Relaxed structures: P2/c GdTaO4(010) on P42/mnm TiO2(100)

2 cells of GdTaO4(010) on 4 of TiO2(100), with [001] along [01-1]; the film is strained by +2.8% and −3.0% in the plane and +0.3% along its normal. The learned potential PET-MAD placed the film on the substrate, for up to three pairs of terminations. DFT then relaxed up to 6 Å on each side of the interface, with the rest of the substrate held and the rest of the film rigid, and the same atoms of each slab alone.

The interface (16 Gd, 128 O, 16 Ta and 32 Ti atoms), relaxed in r2SCAN+rVV10:
192
Lattice="2.9574 4.5875 0 -8.8722 4.5875 0 0 0 53.76" pbc="T T F"
O -2.959 1.715 6.903
O -0.002 1.715 6.903
O -5.917 6.302 6.903
O -2.959 6.302 6.903
Ti -1.482 2.211 7.878
Ti -7.397 6.798 7.878
Ti -4.44 6.799 7.878
Ti -1.482 6.798 7.878
O -5.912 3.413 8.66
O -2.955 3.413 8.66
O 0.003 3.413 8.66
O -5.912 8 8.66
O -1.478 1.005 9.247
O -7.393 5.592 9.247
O -4.435 5.592 9.247
O -1.478 5.592 9.247
Ti -5.925 4.555 10.12
Ti -2.967 4.555 10.12
Ti -0.01 4.555 10.12
Ti -5.925 9.142 10.12
O -4.437 3.74 11.015
O -1.479 3.74 11.015
O 1.478 3.74 11.015
O -4.437 8.327 11.015
O 0.001 1.45 11.529
O -5.914 6.037 11.529
O -2.957 6.037 11.529
O 0 6.037 11.529
Ti -4.436 2.294 12.434
Ti -1.479 2.294 12.434
Ti 1.479 2.294 12.434
Ti -4.436 6.881 12.434
O -5.915 3.192 13.332
O -2.957 3.192 13.332
O 0 3.192 13.332
O -5.915 7.779 13.332
O -1.479 0.898 13.829
O -7.394 5.485 13.829
O -4.436 5.485 13.829
O -1.479 5.485 13.829
Ti 0 0 14.727
Ti -5.915 4.588 14.727
Ti -2.957 4.588 14.727
Ti 0 4.588 14.727
O -4.436 3.69 15.625
O -1.479 3.69 15.625
O 1.479 3.689 15.625
O -4.436 8.277 15.625
O 0 1.396 16.123
O -5.915 5.983 16.123
O -2.957 5.983 16.123
O 0 5.983 16.123
Ti -4.436 2.294 17.021
Ti -1.479 2.294 17.021
Ti 1.479 2.294 17.021
Ti -4.436 6.881 17.021
O -5.915 3.192 17.919
O -2.957 3.192 17.919
O 0 3.192 17.919
O -5.915 7.779 17.919
O -1.479 0.898 18.417
O -7.394 5.485 18.417
O -4.436 5.485 18.417
O -1.479 5.485 18.417
Ti 0 0 19.315
Ti -5.915 4.588 19.315
Ti -2.957 4.588 19.315
Ti 0 4.588 19.315
O -4.436 3.726 20.231
O -1.477 3.726 20.189
O 1.487 3.725 20.234
O -4.442 8.263 20.21
O 0.062 1.453 20.647
O -0.07 6.061 20.675
O -5.906 5.949 20.761
O -2.958 5.991 20.759
Ti -1.498 2.259 21.57
Ti -7.374 6.822 21.576
Ti -4.436 2.354 21.659
Ti -4.371 6.862 21.653
O 0.002 3.206 22.517
O -5.957 3.281 22.475
O -5.922 7.777 22.467
O -2.912 3.2 22.595
O -1.429 0.861 22.666
O -1.534 5.582 23.035
O -7.39 5.622 23.146
O -4.382 5.573 23.241
Ti 0.006 4.616 23.68
Ti -5.796 9.071 23.764
Ti -2.942 4.494 24.045
Ti -5.864 4.551 24.071
O -4.556 3.511 24.699
O -4.551 8.146 24.743
O 1.598 4.685 24.843
O -1.188 4.067 24.917
O -6.145 5.149 25.948
O -3.095 5.267 25.895
O -2.64 2.262 26.064
O 0.982 2.688 26.141
Gd -3.302 7.399 26.731
Gd 0.982 4.872 26.947
Ta -2.646 3.773 27.062
Ta -7.038 6.187 27.259
O -5.239 6.888 27.827
O 0.035 0.878 27.885
O -4.365 3.468 27.902
O -0.954 4.211 27.928
O -2.861 5.727 28.535
O -2.424 2.052 28.642
O -6.739 4.459 28.591
O 1.558 3.197 28.695
Ta -5.538 8.447 29.307
Ta -1.182 6.154 29.377
Gd -0.45 2.674 29.731
Gd -4.785 5.029 29.699
O -0.329 0.505 30.527
O -4.875 7.188 30.516
O -4.718 2.863 30.561
O -0.555 4.861 30.552
O -1.98 2.593 31.464
O 1.173 2.824 31.461
O -6.416 4.887 31.464
O -3.263 5.118 31.461
Gd 1.075 5.003 32.291
Gd -3.361 7.296 32.291
Ta -2.622 3.857 32.676
Ta -7.059 6.15 32.676
O 0.074 1.03 33.416
O -4.363 3.324 33.416
O -0.884 4.391 33.416
O -5.32 6.685 33.416
O -2.361 2.095 34.079
O 1.551 3.324 34.076
O -6.797 4.389 34.079
O -2.886 5.618 34.076
Ta -1.144 6.149 34.817
Ta -5.58 8.442 34.817
Gd -0.405 2.708 35.202
Gd -4.841 5.002 35.202
O -0.305 0.53 36.031
O -4.741 2.824 36.031
O -0.501 4.887 36.03
O -4.937 7.181 36.03
O -1.98 2.593 36.943
O 1.173 2.824 36.94
O -6.416 4.887 36.943
O -3.263 5.118 36.94
Gd 1.075 5.003 37.77
Gd -3.361 7.296 37.77
Ta -2.622 3.857 38.155
Ta -7.059 6.15 38.155
O 0.074 1.03 38.895
O -4.363 3.324 38.895
O -0.884 4.391 38.895
O -5.32 6.685 38.895
O -2.361 2.095 39.558
O 1.551 3.324 39.555
O -6.797 4.389 39.558
O -2.886 5.618 39.555
Ta -1.144 6.149 40.296
Ta -5.58 8.442 40.296
Gd -0.405 2.708 40.681
Gd -4.841 5.002 40.681
O -0.305 0.53 41.51
O -4.741 2.824 41.51
O -0.501 4.887 41.509
O -4.937 7.181 41.509
O -1.989 2.561 42.389
O 1.181 2.856 42.388
O -6.425 4.855 42.389
O -3.255 5.15 42.388
Gd 1.075 5.003 43.234
Gd -3.361 7.297 43.234
Ta -2.624 3.856 43.556
Ta -7.06 6.149 43.556
O 0.087 1.052 44.279
O -4.349 3.346 44.279
O -0.9 4.365 44.279
O -5.336 6.659 44.279
O -2.343 2.038 45.075
O 1.531 3.38 45.075
O -6.779 4.331 45.075
O -2.905 5.674 45.075
Ta -1.145 6.151 45.846
Ta -5.582 8.445 45.846
Gd -0.406 2.71 45.977
Gd -4.842 5.004 45.977
O 0.007 0.713 46.933
O -4.429 3.007 46.933
O -0.814 4.709 46.932
O -5.25 7.003 46.932

The strained slab of P2/c GdTaO4(010) alone (16 Gd, 64 O and 16 Ta atoms), relaxed in r2SCAN+rVV10:
96
Lattice="2.9574 4.5875 0 -8.8722 4.5875 0 0 0 34.56" pbc="T T F"
O -2.28 2.437 6.774
O 1.498 2.98 6.774
O -6.716 4.731 6.774
O -2.938 5.274 6.774
Gd 1.088 5.002 7.697
Gd -3.348 7.296 7.697
Ta -2.609 3.856 7.885
Ta -7.045 6.149 7.885
O 0.064 1.083 8.648
O -4.372 3.377 8.648
O -0.846 4.334 8.648
O -5.282 6.628 8.648
O -2.369 2.08 9.438
O 1.587 3.338 9.437
O -6.805 4.373 9.438
O -2.849 5.631 9.437
Ta -1.13 6.149 10.165
Ta -5.566 8.443 10.165
Gd -0.391 2.708 10.495
Gd -4.827 5.002 10.495
O -0.275 0.552 11.344
O -4.711 2.846 11.344
O -0.506 4.865 11.344
O -4.942 7.158 11.344
O -1.966 2.593 12.258
O 1.187 2.824 12.255
O -6.402 4.887 12.258
O -3.249 5.117 12.255
Gd 1.089 5.002 13.085
Gd -3.347 7.296 13.085
Ta -2.609 3.856 13.47
Ta -7.045 6.15 13.47
O 0.087 1.029 14.209
O -4.349 3.323 14.209
O -0.871 4.391 14.21
O -5.307 6.684 14.21
O -2.347 2.095 14.872
O 1.564 3.324 14.87
O -6.784 4.388 14.872
O -2.872 5.618 14.87
Ta -1.13 6.148 15.61
Ta -5.566 8.442 15.61
Gd -0.391 2.708 15.996
Gd -4.827 5.002 15.996
O -0.291 0.53 16.825
O -4.727 2.824 16.825
O -0.487 4.887 16.824
O -4.924 7.181 16.824
O -1.966 2.593 17.737
O 1.187 2.824 17.734
O -6.402 4.887 17.737
O -3.249 5.117 17.734
Gd 1.089 5.002 18.564
Gd -3.347 7.296 18.564
Ta -2.609 3.856 18.949
Ta -7.045 6.15 18.949
O 0.087 1.029 19.688
O -4.349 3.323 19.688
O -0.871 4.391 19.689
O -5.307 6.684 19.689
O 1.564 3.324 20.349
O -2.872 5.618 20.349
O -2.347 2.095 20.351
O -6.784 4.388 20.351
Ta -1.13 6.148 21.089
Ta -5.566 8.442 21.089
Gd -0.391 2.708 21.475
Gd -4.827 5.002 21.475
O -0.291 0.53 22.303
O -4.727 2.824 22.303
O -0.487 4.887 22.303
O -4.924 7.181 22.303
O -1.975 2.561 23.183
O 1.194 2.856 23.182
O -6.411 4.854 23.183
O -3.242 5.15 23.182
Gd 1.089 5.003 24.028
Gd -3.347 7.296 24.028
Ta -2.61 3.855 24.35
Ta -7.046 6.149 24.35
O 0.101 1.052 25.073
O -4.335 3.345 25.073
O -0.886 4.365 25.073
O -5.322 6.658 25.073
O -2.33 2.037 25.869
O 1.545 3.38 25.869
O -6.766 4.331 25.869
O -2.891 5.674 25.869
Ta -1.132 6.151 26.64
Ta -5.568 8.444 26.64
Gd -0.392 2.71 26.771
Gd -4.828 5.003 26.771
O 0.021 0.713 27.727
O -4.415 3.007 27.727
O -0.8 4.708 27.726
O -5.236 7.002 27.726
